Relaxed structures from a DFT study of an adlayer of SiH3 on Si-terminated TaSi2(10-12)

They can include metastable forms and reference structures, such as a clean host or a free molecule. Learned potentials proposed many of the starting structures, and made any amorphous part.

A slab (H18Si66Ta27), relaxed in rev-vdW-DF2 with the first 45 atoms held:
111
Lattice="14.3049 0 0 -4.6427 10.6756 0 0 0 25" pbc="T T F"
Si 10.787 1.638 6
Si 6.519 2.264 6.038
Si -0.298 5.197 6
Si 9.74 5.822 6.038
Si 2.923 8.755 6
Si -1.344 9.381 6.038
Si 13.721 0.529 6.488
Si 2.636 4.087 6.488
Si 5.857 7.646 6.488
Ta 8.317 0.564 6.88
Si 4.068 1.101 6.86
Ta 11.538 4.123 6.88
Si 7.289 4.66 6.86
Ta 0.454 7.681 6.88
Si 10.509 8.218 6.86
Ta 0.257 3.004 7.31
Ta 3.478 6.563 7.31
Ta 6.698 10.121 7.31
Ta 1.67 0.107 7.74
Ta 4.891 3.665 7.74
Ta 8.112 7.224 7.74
Si 9.069 3.049 7.759
Si -2.015 6.607 7.759
Si 1.205 10.166 7.759
Si 12.182 1.921 8.132
Si 1.098 5.48 8.132
Si 4.319 9.038 8.132
Si 6.761 2.045 8.581
Si 2.493 2.671 8.62
Si 9.981 5.604 8.581
Si 5.714 6.229 8.62
Si -1.103 9.162 8.581
Si 8.935 9.788 8.62
Si 9.695 0.936 9.069
Si -1.389 4.494 9.069
Si 1.831 8.053 9.069
Si 0.042 1.508 9.442
Si 3.263 5.067 9.442
Si 6.483 8.625 9.442
Ta 4.291 0.971 9.461
Ta 7.512 4.53 9.461
Ta 10.733 8.088 9.461
Ta 10.536 3.411 9.891
Ta -0.548 6.97 9.891
Ta 2.672 10.528 9.891
Ta 11.95 0.506 10.283
Si 5.059 3.451 10.315
Ta 0.866 4.064 10.283
Si 8.28 7.01 10.315
Ta 4.087 7.623 10.282
Si -2.804 10.568 10.315
Si 8.174 2.309 10.699
Si 11.395 5.867 10.699
Si 0.311 9.426 10.699
Si 12.77 3.083 11.153
Si 1.685 6.641 11.152
Si 4.906 10.2 11.153
Si 2.696 2.447 11.255
Si 5.916 6.006 11.255
Si 9.137 9.564 11.254
Si -2.196 8.464 11.75
Si 5.667 1.347 11.75
Si 8.888 4.906 11.75
Ta 0.269 1.42 11.99
Ta 3.489 4.979 11.99
Ta 6.71 8.538 11.99
Si 10.391 1.912 12.188
Si -0.693 5.47 12.189
Si 2.527 9.029 12.188
Ta 3.283 0.223 12.458
Ta 6.503 3.782 12.458
Ta 9.724 7.34 12.458
Si 12.17 0.259 12.912
Ta 7.959 0.881 12.854
Si 1.085 3.816 12.912
Ta 11.179 4.439 12.854
Si 4.305 7.377 12.91
Ta 0.095 7.998 12.854
Si 4.131 2.784 13.229
Si 7.352 6.343 13.228
Si -3.732 9.9 13.229
Si 12.817 2.59 13.539
Si 1.735 6.15 13.538
Si 4.955 9.708 13.539
Si 8.815 3.225 13.591
Si -2.27 6.783 13.59
Si 0.951 10.342 13.59
H 2.816 0.083 14.359
H 6.036 3.642 14.359
H 9.256 7.2 14.359
H 8.079 1.227 14.784
H 11.299 4.787 14.783
H 0.214 8.343 14.784
Si 3.113 1.585 14.925
Si 6.334 5.144 14.924
Si 9.554 8.702 14.925
Si 6.755 0.537 15.382
H 1.755 1.998 15.396
Si 9.976 4.095 15.381
H 4.977 5.559 15.395
Si -1.11 7.653 15.381
H 8.198 9.117 15.397
H 3.949 1.222 16.106
H 6.246 1.708 16.15
H 7.169 4.782 16.106
H 10.39 8.339 16.106
H -1.619 8.825 16.149
H 9.466 5.266 16.15
H 10.539 3.062 16.3
H -0.549 6.619 16.299
H 2.674 10.178 16.299

A slab (H18Si66Ta27), relaxed in rev-vdW-DF2 with the first 45 atoms held:
111
Lattice="14.3049 0 0 -4.6427 10.6756 0 0 0 25" pbc="T T F"
Si 10.787 1.638 6
Si 6.519 2.264 6.038
Si -0.298 5.197 6
Si 9.74 5.822 6.038
Si 2.923 8.755 6
Si -1.344 9.381 6.038
Si 13.721 0.529 6.488
Si 2.636 4.087 6.488
Si 5.857 7.646 6.488
Ta 8.317 0.564 6.88
Si 4.068 1.101 6.86
Ta 11.538 4.123 6.88
Si 7.289 4.66 6.86
Ta 0.454 7.681 6.88
Si 10.509 8.218 6.86
Ta 0.257 3.004 7.31
Ta 3.478 6.563 7.31
Ta 6.698 10.121 7.31
Ta 1.67 0.107 7.74
Ta 4.891 3.665 7.74
Ta 8.112 7.224 7.74
Si 9.069 3.049 7.759
Si -2.015 6.607 7.759
Si 1.205 10.166 7.759
Si 12.182 1.921 8.132
Si 1.098 5.48 8.132
Si 4.319 9.038 8.132
Si 6.761 2.045 8.581
Si 2.493 2.671 8.62
Si 9.981 5.604 8.581
Si 5.714 6.229 8.62
Si -1.103 9.162 8.581
Si 8.935 9.788 8.62
Si 9.695 0.936 9.069
Si -1.389 4.494 9.069
Si 1.831 8.053 9.069
Si 0.042 1.508 9.442
Si 3.263 5.067 9.442
Si 6.483 8.625 9.442
Ta 4.291 0.971 9.461
Ta 7.512 4.53 9.461
Ta 10.733 8.088 9.461
Ta 10.536 3.411 9.891
Ta -0.548 6.97 9.891
Ta 2.672 10.528 9.891
Ta 11.948 0.503 10.291
Si 5.063 3.448 10.309
Ta 0.871 4.064 10.329
Si 8.277 7.008 10.31
Ta 4.086 7.619 10.278
Si -2.82 10.578 10.32
Si 8.169 2.309 10.705
Si 11.398 5.859 10.696
Si 0.319 9.423 10.692
Si 2.779 2.483 11.156
Si 12.789 3.077 11.168
Si 5.924 6.008 11.247
Si 1.679 6.644 11.165
Si 4.894 10.193 11.154
Si 9.115 9.559 11.265
Si 5.662 1.343 11.745
Si 8.873 4.897 11.75
Si -2.175 8.444 11.723
Ta 3.514 5.002 11.97
Ta 6.693 8.535 11.991
Ta 0.3 1.401 12.144
Si 10.373 1.919 12.17
Si -0.705 5.462 12.191
Si 2.512 9.045 12.2
Ta 3.246 0.254 12.447
Ta 9.729 7.319 12.435
Ta 6.492 3.784 12.463
Ta 0.098 7.997 12.841
Si 12.124 0.243 12.941
Ta 7.936 0.889 12.87
Ta 11.159 4.441 12.851
Si 4.291 7.409 12.898
Si 1.157 3.936 12.97
Si 4.109 2.802 13.207
Si 7.355 6.347 13.219
Si -3.727 9.773 13.212
Si 4.951 9.736 13.545
Si 12.696 2.536 13.557
Si 8.802 3.225 13.595
Si 1.812 6.216 13.577
Si -2.26 6.779 13.583
Si 0.883 10.356 13.594
H 0.437 1.257 14.001
Si 2.073 1.908 14.114
H 2.781 0.267 14.283
H 9.265 7.138 14.337
H 6.051 3.664 14.38
H 7.953 1.273 14.817
H 11.268 4.804 14.785
H 0.212 8.367 14.762
Si 6.331 5.169 14.922
Si 9.563 8.629 14.933
Si 6.617 0.596 15.391
Si 9.959 4.101 15.388
H 4.975 5.607 15.374
Si -1.093 7.643 15.37
H 8.202 9.041 15.398
H 1.856 1.984 15.597
H 6.003 1.766 16.089
H 7.16 4.828 16.115
H 10.391 8.237 16.109
H 9.443 5.268 16.158
H -1.608 8.804 16.15
H 10.527 3.071 16.305
H -0.516 6.603 16.27
H 2.521 10.289 16.37

A slab (H18Si66Ta27), relaxed in rev-vdW-DF2 with the first 45 atoms held:
111
Lattice="14.3049 0 0 -4.6427 10.6756 0 0 0 25" pbc="T T F"
Si 10.787 1.638 6
Si 6.519 2.264 6.038
Si -0.298 5.197 6
Si 9.74 5.822 6.038
Si 2.923 8.755 6
Si -1.344 9.381 6.038
Si 13.721 0.529 6.488
Si 2.636 4.087 6.488
Si 5.857 7.646 6.488
Ta 8.317 0.564 6.88
Si 4.068 1.101 6.86
Ta 11.538 4.123 6.88
Si 7.289 4.66 6.86
Ta 0.454 7.681 6.88
Si 10.509 8.218 6.86
Ta 0.257 3.004 7.31
Ta 3.478 6.563 7.31
Ta 6.698 10.121 7.31
Ta 1.67 0.107 7.74
Ta 4.891 3.665 7.74
Ta 8.112 7.224 7.74
Si 9.069 3.049 7.759
Si -2.015 6.607 7.759
Si 1.205 10.166 7.759
Si 12.182 1.921 8.132
Si 1.098 5.48 8.132
Si 4.319 9.038 8.132
Si 6.761 2.045 8.581
Si 2.493 2.671 8.62
Si 9.981 5.604 8.581
Si 5.714 6.229 8.62
Si -1.103 9.162 8.581
Si 8.935 9.788 8.62
Si 9.695 0.936 9.069
Si -1.389 4.494 9.069
Si 1.831 8.053 9.069
Si 0.042 1.508 9.442
Si 3.263 5.067 9.442
Si 6.483 8.625 9.442
Ta 4.291 0.971 9.461
Ta 7.512 4.53 9.461
Ta 10.733 8.088 9.461
Ta 10.536 3.411 9.891
Ta -0.548 6.97 9.891
Ta 2.672 10.528 9.891
Ta 11.951 0.515 10.287
Si 5.061 3.454 10.327
Ta 0.859 4.063 10.287
Si 8.277 6.99 10.316
Ta 4.084 7.632 10.298
Si -2.809 10.565 10.311
Si 8.18 2.303 10.694
Si 11.401 5.867 10.703
Si 0.313 9.424 10.699
Si 5.942 6.015 11.14
Si 2.685 2.441 11.23
Si 12.764 3.085 11.16
Si 1.695 6.637 11.152
Si 9.126 9.558 11.25
Si 4.906 10.203 11.161
Si 5.676 1.349 11.746
Si 8.911 4.881 11.713
Si -2.195 8.457 11.746
Ta 0.255 1.417 11.991
Ta 6.701 8.528 11.992
Ta 3.532 4.988 12.052
Si 10.379 1.924 12.209
Si -0.699 5.471 12.185
Si 2.511 9.041 12.187
Ta 3.28 0.212 12.441
Ta 9.737 7.335 12.44
Ta 6.458 3.846 12.499
Si 12.165 0.267 12.911
Ta 7.955 0.887 12.854
Si 1.092 3.791 12.925
Ta 11.165 4.449 12.872
Si 4.279 7.464 12.923
Ta 0.091 7.995 12.852
Si 7.375 6.314 13.103
Si 4.074 2.697 13.199
Si -3.736 9.899 13.215
Si 12.787 2.591 13.548
Si 1.671 6.109 13.539
Si 8.748 3.251 13.599
Si -2.268 6.782 13.597
Si 4.958 9.718 13.561
Si 0.95 10.344 13.592
H 2.826 0.038 14.35
Si 5.023 5.161 14.327
H 6.124 3.865 14.402
H 9.276 7.22 14.357
H 8.065 1.268 14.769
H 11.186 4.839 14.818
H 0.197 8.357 14.783
Si 3.092 1.536 14.932
Si 9.561 8.71 14.92
H 5.694 6.342 15.011
Si 6.756 0.543 15.376
H 1.73 1.923 15.411
Si 9.849 4.165 15.393
H 4.189 4.596 15.448
Si -1.11 7.65 15.391
H 8.199 9.132 15.371
H 3.947 1.185 16.102
H 6.239 1.708 16.149
H 9.233 5.341 16.078
H 10.391 8.363 16.11
H -1.62 8.818 16.164
H -0.534 6.62 16.304
H 2.69 10.187 16.286
H 10.393 3.192 16.384

A slab (H18Si66Ta27), relaxed in rev-vdW-DF2 with the first 45 atoms held:
111
Lattice="14.3049 0 0 -4.6427 10.6756 0 0 0 25" pbc="T T F"
Si 10.787 1.638 6
Si 6.519 2.264 6.038
Si -0.298 5.197 6
Si 9.74 5.822 6.038
Si 2.923 8.755 6
Si -1.344 9.381 6.038
Si 13.721 0.529 6.488
Si 2.636 4.087 6.488
Si 5.857 7.646 6.488
Ta 8.317 0.564 6.88
Si 4.068 1.101 6.86
Ta 11.538 4.123 6.88
Si 7.289 4.66 6.86
Ta 0.454 7.681 6.88
Si 10.509 8.218 6.86
Ta 0.257 3.004 7.31
Ta 3.478 6.563 7.31
Ta 6.698 10.121 7.31
Ta 1.67 0.107 7.74
Ta 4.891 3.665 7.74
Ta 8.112 7.224 7.74
Si 9.069 3.049 7.759
Si -2.015 6.607 7.759
Si 1.205 10.166 7.759
Si 12.182 1.921 8.132
Si 1.098 5.48 8.132
Si 4.319 9.038 8.132
Si 6.761 2.045 8.581
Si 2.493 2.671 8.62
Si 9.981 5.604 8.581
Si 5.714 6.229 8.62
Si -1.103 9.162 8.581
Si 8.935 9.788 8.62
Si 9.695 0.936 9.069
Si -1.389 4.494 9.069
Si 1.831 8.053 9.069
Si 0.042 1.508 9.442
Si 3.263 5.067 9.442
Si 6.483 8.625 9.442
Ta 4.291 0.971 9.461
Ta 7.512 4.53 9.461
Ta 10.733 8.088 9.461
Ta 10.536 3.411 9.891
Ta -0.548 6.97 9.891
Ta 2.672 10.528 9.891
Ta 11.948 0.503 10.284
Si 5.057 3.453 10.316
Ta 0.865 4.074 10.293
Si 8.277 7.01 10.318
Ta 4.082 7.623 10.286
Si -2.805 10.571 10.311
Si 8.176 2.312 10.699
Si 11.383 5.888 10.707
Si 0.306 9.428 10.699
Si 12.772 3.08 11.149
Si 2.708 2.443 11.226
Si 1.694 6.683 11.174
Si 4.906 10.201 11.155
Si 5.92 6.005 11.258
Si 9.127 9.553 11.263
Si 5.665 1.356 11.747
Si -2.222 8.492 11.711
Si 8.895 4.908 11.754
Ta 0.261 1.403 11.994
Ta 3.488 4.987 11.983
Ta 6.705 8.535 11.997
Si 10.398 1.917 12.185
Si -0.649 5.426 12.181
Si 2.524 9.036 12.212
Ta 3.281 0.23 12.45
Ta 6.506 3.783 12.461
Ta 9.742 7.334 12.457
Si 12.167 0.242 12.923
Ta 7.959 0.89 12.852
Si 1.135 3.709 12.91
Ta 11.2 4.453 12.872
Si 4.3 7.371 12.92
Ta 0.04 8.003 12.866
Si 4.114 2.796 13.231
Si 7.357 6.348 13.242
Si -3.71 9.896 13.217
Si 12.795 2.571 13.536
Si 1.591 5.938 13.528
Si -2.194 6.828 13.5
Si 4.958 9.715 13.543
Si 8.818 3.234 13.592
Si 0.93 10.37 13.59
H 2.808 0.093 14.353
H 6.029 3.638 14.357
H 9.283 7.198 14.37
H 8.086 1.23 14.779
H 11.317 4.802 14.809
H 0.091 8.256 14.845
Si 3.115 1.584 14.931
Si 6.335 5.137 14.929
Si 9.794 8.627 14.96
Si 6.731 0.598 15.372
H 1.756 1.984 15.411
Si 9.986 4.106 15.384
H 4.977 5.551 15.4
Si 0.975 7.057 15.425
H 8.522 9.07 15.616
H -3.511 8.214 15.993
H 3.956 1.21 16.107
H 6.235 1.802 16.096
H 7.168 4.766 16.11
H 9.454 5.267 16.151
H 2.063 7.753 16.169
H 10.534 3.067 16.306
H 2.631 10.272 16.336
H 0.016 6.389 16.351

A slab (H24Si68Ta27), relaxed in rev-vdW-DF2 with the first 45 atoms held:
119
Lattice="14.3049 0 0 -4.6427 10.6756 0 0 0 25" pbc="T T F"
Si 10.787 1.638 6
Si 6.519 2.264 6.038
Si -0.298 5.197 6
Si 9.74 5.822 6.038
Si 2.923 8.755 6
Si -1.344 9.381 6.038
Si 13.721 0.529 6.488
Si 2.636 4.087 6.488
Si 5.857 7.646 6.488
Ta 8.317 0.564 6.88
Si 4.068 1.101 6.86
Ta 11.538 4.123 6.88
Si 7.289 4.66 6.86
Ta 0.454 7.681 6.88
Si 10.509 8.218 6.86
Ta 0.257 3.004 7.31
Ta 3.478 6.563 7.31
Ta 6.698 10.121 7.31
Ta 1.67 0.107 7.74
Ta 4.891 3.665 7.74
Ta 8.112 7.224 7.74
Si 9.069 3.049 7.759
Si -2.015 6.607 7.759
Si 1.205 10.166 7.759
Si 12.182 1.921 8.132
Si 1.098 5.48 8.132
Si 4.319 9.038 8.132
Si 6.761 2.045 8.581
Si 2.493 2.671 8.62
Si 9.981 5.604 8.581
Si 5.714 6.229 8.62
Si -1.103 9.162 8.581
Si 8.935 9.788 8.62
Si 9.695 0.936 9.069
Si -1.389 4.494 9.069
Si 1.831 8.053 9.069
Si 0.042 1.508 9.442
Si 3.263 5.067 9.442
Si 6.483 8.625 9.442
Ta 4.291 0.971 9.461
Ta 7.512 4.53 9.461
Ta 10.733 8.088 9.461
Ta 10.536 3.411 9.891
Ta -0.548 6.97 9.891
Ta 2.672 10.528 9.891
Ta 11.946 0.513 10.283
Si 5.058 3.45 10.314
Ta 0.862 4.061 10.281
Si 8.275 7.011 10.319
Ta 4.087 7.633 10.276
Si -2.806 10.572 10.316
Si 8.176 2.315 10.696
Si 11.391 5.878 10.698
Si 0.316 9.422 10.702
Si 1.685 6.637 11.143
Si 12.776 3.086 11.158
Si 4.916 10.208 11.152
Si 2.689 2.456 11.27
Si 5.913 6.012 11.253
Si 9.131 9.571 11.264
Si 5.674 1.348 11.743
Si 8.887 4.911 11.753
Si -2.201 8.471 11.76
Ta 0.261 1.423 11.981
Ta 3.488 4.979 11.997
Ta 6.703 8.541 11.98
Si 10.391 1.899 12.219
Si -0.702 5.475 12.191
Si 2.541 9.018 12.223
Ta 6.504 3.785 12.448
Ta 3.281 0.229 12.457
Ta 9.722 7.344 12.457
Ta 7.975 0.876 12.822
Ta 11.189 4.433 12.824
Si 12.172 0.294 12.896
Si 1.043 3.833 12.918
Si 4.34 7.418 12.874
Ta 0.1 8.005 12.857
Si 4.155 2.791 13.215
Si 7.338 6.351 13.226
Si -3.728 9.916 13.223
Si 1.786 6.201 13.532
Si 8.806 3.234 13.577
Si -2.272 6.777 13.595
Si 0.95 10.364 13.587
Si 12.873 2.612 13.713
Si 5.018 9.733 13.71
H 2.809 0.141 14.374
H 6.068 3.663 14.362
H 9.26 7.248 14.37
H 8.172 1.11 14.749
H 11.367 4.654 14.755
H 0.22 8.341 14.786
Si 3.163 1.624 14.936
Si 6.326 5.157 14.933
Si 9.588 8.732 14.935
Si 6.734 0.658 15.335
Si 9.927 4.209 15.335
H 1.833 2.121 15.39
H 4.952 5.538 15.382
Si -1.096 7.632 15.385
H 8.24 9.191 15.373
H 6.302 1.919 16
Si 13.149 2.004 15.99
H 9.483 5.474 15.985
Si 5.183 9.033 15.974
H -0.075 0.98 16.143
H 3.984 1.241 16.121
H 7.162 4.816 16.121
H 6.314 8.067 16.146
H 10.407 8.37 16.127
H -1.601 8.791 16.174
H -0.524 6.585 16.282
H 10.375 3.229 16.366
H 3.928 8.308 16.353
H 2.545 10.346 16.356
H 11.889 1.387 16.509
H -0.818 3.186 16.85
H 5.381 10.171 16.928

A slab (H24Si68Ta27), relaxed in rev-vdW-DF2 with the first 45 atoms held:
119
Lattice="14.3049 0 0 -4.6427 10.6756 0 0 0 25" pbc="T T F"
Si 10.787 1.638 6
Si 6.519 2.264 6.038
Si -0.298 5.197 6
Si 9.74 5.822 6.038
Si 2.923 8.755 6
Si -1.344 9.381 6.038
Si 13.721 0.529 6.488
Si 2.636 4.087 6.488
Si 5.857 7.646 6.488
Ta 8.317 0.564 6.88
Si 4.068 1.101 6.86
Ta 11.538 4.123 6.88
Si 7.289 4.66 6.86
Ta 0.454 7.681 6.88
Si 10.509 8.218 6.86
Ta 0.257 3.004 7.31
Ta 3.478 6.563 7.31
Ta 6.698 10.121 7.31
Ta 1.67 0.107 7.74
Ta 4.891 3.665 7.74
Ta 8.112 7.224 7.74
Si 9.069 3.049 7.759
Si -2.015 6.607 7.759
Si 1.205 10.166 7.759
Si 12.182 1.921 8.132
Si 1.098 5.48 8.132
Si 4.319 9.038 8.132
Si 6.761 2.045 8.581
Si 2.493 2.671 8.62
Si 9.981 5.604 8.581
Si 5.714 6.229 8.62
Si -1.103 9.162 8.581
Si 8.935 9.788 8.62
Si 9.695 0.936 9.069
Si -1.389 4.494 9.069
Si 1.831 8.053 9.069
Si 0.042 1.508 9.442
Si 3.263 5.067 9.442
Si 6.483 8.625 9.442
Ta 4.291 0.971 9.461
Ta 7.512 4.53 9.461
Ta 10.733 8.088 9.461
Ta 10.536 3.411 9.891
Ta -0.548 6.97 9.891
Ta 2.672 10.528 9.891
Ta 11.94 0.504 10.287
Si 5.061 3.446 10.31
Ta 0.871 4.064 10.328
Si 8.271 7.012 10.314
Ta 4.087 7.627 10.271
Si -2.82 10.582 10.321
Si 8.171 2.315 10.7
Si 11.393 5.869 10.695
Si 0.325 9.421 10.695
Si 2.777 2.488 11.159
Si 12.799 3.09 11.179
Si 5.922 6.012 11.247
Si 1.68 6.641 11.157
Si 4.9 10.197 11.154
Si 9.105 9.564 11.274
Si 5.669 1.342 11.742
Si -2.179 8.444 11.731
Si 8.875 4.904 11.753
Ta 3.514 5.001 11.974
Ta 6.684 8.537 11.979
Ta 0.29 1.415 12.145
Si 10.366 1.903 12.195
Si -0.707 5.457 12.201
Si 2.524 9.034 12.235
Ta 3.25 0.255 12.441
Ta 9.726 7.324 12.436
Ta 6.492 3.785 12.455
Ta 7.953 0.886 12.833
Ta 11.173 4.424 12.818
Ta 0.1 8.002 12.844
Si 12.113 0.266 12.913
Si 4.331 7.44 12.864
Si 1.135 3.954 12.976
Si 4.116 2.804 13.197
Si 7.339 6.358 13.22
Si -3.718 9.787 13.198
Si 8.793 3.235 13.583
Si 1.841 6.247 13.567
Si -2.262 6.764 13.582
Si 0.883 10.371 13.594
Si 5.014 9.761 13.718
Si 12.713 2.507 13.757
H 0.437 1.255 13.986
Si 2.081 1.919 14.099
H 2.776 0.281 14.276
H 9.272 7.19 14.348
H 6.081 3.685 14.384
H 11.355 4.652 14.749
H 8.053 1.17 14.78
H 0.21 8.361 14.765
Si 6.326 5.18 14.933
Si 9.587 8.67 14.938
Si 6.624 0.675 15.349
Si 9.905 4.244 15.329
H 4.954 5.58 15.368
Si -1.084 7.613 15.371
H 8.229 9.113 15.362
H 1.878 2.01 15.58
H 6.083 1.915 15.981
H 9.471 5.521 15.959
Si 5.122 9.036 15.976
Si 12.898 1.921 16.057
H 7.159 4.857 16.129
H 10.4 8.293 16.129
H -0.334 0.889 16.232
H 6.262 8.087 16.186
H -1.601 8.759 16.172
H -0.497 6.56 16.25
H 3.861 8.291 16.293
H 10.335 3.28 16.381
H 2.447 10.396 16.395
H 11.63 1.323 16.575
H -1.065 3.104 16.912
H 5.26 10.166 16.949

A slab (H24Si68Ta27), relaxed in rev-vdW-DF2 with the first 45 atoms held:
119
Lattice="14.3049 0 0 -4.6427 10.6756 0 0 0 25" pbc="T T F"
Si 10.787 1.638 6
Si 6.519 2.264 6.038
Si -0.298 5.197 6
Si 9.74 5.822 6.038
Si 2.923 8.755 6
Si -1.344 9.381 6.038
Si 13.721 0.529 6.488
Si 2.636 4.087 6.488
Si 5.857 7.646 6.488
Ta 8.317 0.564 6.88
Si 4.068 1.101 6.86
Ta 11.538 4.123 6.88
Si 7.289 4.66 6.86
Ta 0.454 7.681 6.88
Si 10.509 8.218 6.86
Ta 0.257 3.004 7.31
Ta 3.478 6.563 7.31
Ta 6.698 10.121 7.31
Ta 1.67 0.107 7.74
Ta 4.891 3.665 7.74
Ta 8.112 7.224 7.74
Si 9.069 3.049 7.759
Si -2.015 6.607 7.759
Si 1.205 10.166 7.759
Si 12.182 1.921 8.132
Si 1.098 5.48 8.132
Si 4.319 9.038 8.132
Si 6.761 2.045 8.581
Si 2.493 2.671 8.62
Si 9.981 5.604 8.581
Si 5.714 6.229 8.62
Si -1.103 9.162 8.581
Si 8.935 9.788 8.62
Si 9.695 0.936 9.069
Si -1.389 4.494 9.069
Si 1.831 8.053 9.069
Si 0.042 1.508 9.442
Si 3.263 5.067 9.442
Si 6.483 8.625 9.442
Ta 4.291 0.971 9.461
Ta 7.512 4.53 9.461
Ta 10.733 8.088 9.461
Ta 10.536 3.411 9.891
Ta -0.548 6.97 9.891
Ta 2.672 10.528 9.891
Ta 11.947 0.522 10.287
Si 5.058 3.456 10.324
Ta 0.854 4.06 10.285
Si 8.274 6.992 10.32
Ta 4.083 7.646 10.29
Si -2.81 10.569 10.312
Si 8.184 2.309 10.694
Si 11.399 5.875 10.7
Si 0.318 9.419 10.702
Si 5.932 6.024 11.148
Si 1.698 6.631 11.143
Si 2.68 2.449 11.245
Si 12.769 3.083 11.166
Si 4.918 10.209 11.16
Si 9.121 9.565 11.262
Si 5.688 1.345 11.735
Si 8.913 4.882 11.717
Si -2.198 8.462 11.756
Ta 0.253 1.421 11.982
Ta 6.698 8.532 11.987
Ta 3.528 4.984 12.067
Si 10.38 1.903 12.245
Si -0.708 5.474 12.188
Si 2.519 9.026 12.216
Ta 3.28 0.216 12.439
Ta 9.741 7.338 12.437
Ta 6.465 3.84 12.483
Ta 7.972 0.874 12.82
Ta 11.177 4.44 12.839
Si 12.176 0.302 12.896
Si 1.039 3.808 12.927
Si 4.322 7.497 12.877
Ta 0.096 8 12.859
Si 7.367 6.321 13.099
Si 4.112 2.694 13.181
Si -3.726 9.915 13.21
Si 1.718 6.156 13.532
Si 8.743 3.25 13.589
Si -2.268 6.77 13.602
Si 0.952 10.364 13.586
Si 12.868 2.624 13.723
Si 5 9.707 13.743
Si 4.99 5.136 14.327
H 2.822 0.092 14.364
H 6.133 3.894 14.383
H 9.288 7.268 14.366
H 8.165 1.131 14.742
H 11.267 4.712 14.789
H 0.2 8.356 14.788
Si 3.156 1.571 14.942
Si 9.6 8.741 14.931
H 5.684 6.321 14.975
Si 6.727 0.676 15.33
Si 9.828 4.238 15.347
H 8.246 9.205 15.343
H 1.825 2.057 15.405
Si -1.099 7.629 15.396
H 4.226 4.553 15.491
H 9.277 5.489 15.947
H 6.285 1.945 15.972
Si 13.174 2.05 16.002
Si 5.221 9.152 16.044
H 3.992 1.19 16.117
H 10.411 8.395 16.132
H -0.127 0.95 16.159
H -1.61 8.786 16.183
H -0.514 6.59 16.292
H 6.397 8.264 16.294
H 10.279 3.304 16.418
H 2.53 10.369 16.358
H 4.001 8.422 16.516
H 11.885 1.55 16.573
H -0.678 3.228 16.812
H 5.38 10.39 16.874

A slab (H24Si68Ta27), relaxed in rev-vdW-DF2 with the first 45 atoms held:
119
Lattice="14.3049 0 0 -4.6427 10.6756 0 0 0 25" pbc="T T F"
Si 10.787 1.638 6
Si 6.519 2.264 6.038
Si -0.298 5.197 6
Si 9.74 5.822 6.038
Si 2.923 8.755 6
Si -1.344 9.381 6.038
Si 13.721 0.529 6.488
Si 2.636 4.087 6.488
Si 5.857 7.646 6.488
Ta 8.317 0.564 6.88
Si 4.068 1.101 6.86
Ta 11.538 4.123 6.88
Si 7.289 4.66 6.86
Ta 0.454 7.681 6.88
Si 10.509 8.218 6.86
Ta 0.257 3.004 7.31
Ta 3.478 6.563 7.31
Ta 6.698 10.121 7.31
Ta 1.67 0.107 7.74
Ta 4.891 3.665 7.74
Ta 8.112 7.224 7.74
Si 9.069 3.049 7.759
Si -2.015 6.607 7.759
Si 1.205 10.166 7.759
Si 12.182 1.921 8.132
Si 1.098 5.48 8.132
Si 4.319 9.038 8.132
Si 6.761 2.045 8.581
Si 2.493 2.671 8.62
Si 9.981 5.604 8.581
Si 5.714 6.229 8.62
Si -1.103 9.162 8.581
Si 8.935 9.788 8.62
Si 9.695 0.936 9.069
Si -1.389 4.494 9.069
Si 1.831 8.053 9.069
Si 0.042 1.508 9.442
Si 3.263 5.067 9.442
Si 6.483 8.625 9.442
Ta 4.291 0.971 9.461
Ta 7.512 4.53 9.461
Ta 10.733 8.088 9.461
Ta 10.536 3.411 9.891
Ta -0.548 6.97 9.891
Ta 2.672 10.528 9.891
Ta 11.946 0.51 10.288
Si 5.044 3.465 10.323
Ta 0.857 4.066 10.299
Si 8.28 7.007 10.315
Ta 4.089 7.635 10.332
Si -2.811 10.573 10.307
Si 8.185 2.313 10.696
Si 11.374 5.898 10.709
Si 0.313 9.416 10.693
Si 12.763 3.075 11.162
Si 6.002 6.049 11.158
Si 1.709 6.684 11.194
Si 4.914 10.212 11.157
Si 2.676 2.444 11.255
Si 9.134 9.561 11.262
Si 5.698 1.335 11.712
Si 8.89 4.899 11.75
Si -2.242 8.489 11.725
Ta 0.237 1.401 11.978
Ta 6.726 8.561 11.969
Ta 3.52 4.976 12.146
Si -0.683 5.427 12.148
Si 10.38 1.914 12.232
Si 2.511 9.014 12.237
Ta 3.286 0.211 12.424
Ta 6.467 3.818 12.451
Ta 9.734 7.334 12.454
Ta 7.978 0.873 12.817
Si 12.167 0.307 12.906
Si 1.03 3.7 12.941
Ta 11.182 4.454 12.855
Si 4.399 7.554 12.948
Ta 0.029 8.003 12.863
Si 4.145 2.669 13.195
Si 7.324 6.37 13.214
Si -3.717 9.919 13.21
Si 1.518 5.906 13.543
Si -2.191 6.803 13.507
Si 8.736 3.245 13.587
Si 0.939 10.386 13.571
Si 12.847 2.613 13.73
Si 5.094 9.793 13.746
H 3.63 4.834 13.998
Si 5.282 5.473 14.112
H 2.825 0.073 14.346
H 5.99 3.852 14.287
H 9.328 7.232 14.392
H 8.158 1.108 14.746
H 11.259 4.713 14.816
H 0.142 8.299 14.834
Si 3.17 1.542 14.941
Si 9.868 8.635 14.973
Si 6.709 0.695 15.325
Si 9.809 4.24 15.348
H 1.83 2.008 15.399
Si 1.026 7.106 15.425
H 5.054 5.556 15.592
H 8.63 9.103 15.66
H 6.278 1.979 15.944
H 9.235 5.482 15.944
Si 13.317 2.177 16.015
H -3.401 8.218 15.97
Si 5.549 9.256 16.008
H 3.995 1.137 16.117
H 2.154 7.806 16.101
H 6.439 8.056 16.078
H -0.196 0.92 16.191
H 10.23 3.296 16.42
H 0.092 6.477 16.402
H 2.494 10.401 16.374
H -0.204 3.321 16.586
H 6.232 10.398 16.697
H 12.068 2.033 16.822
H 4.301 8.936 16.77
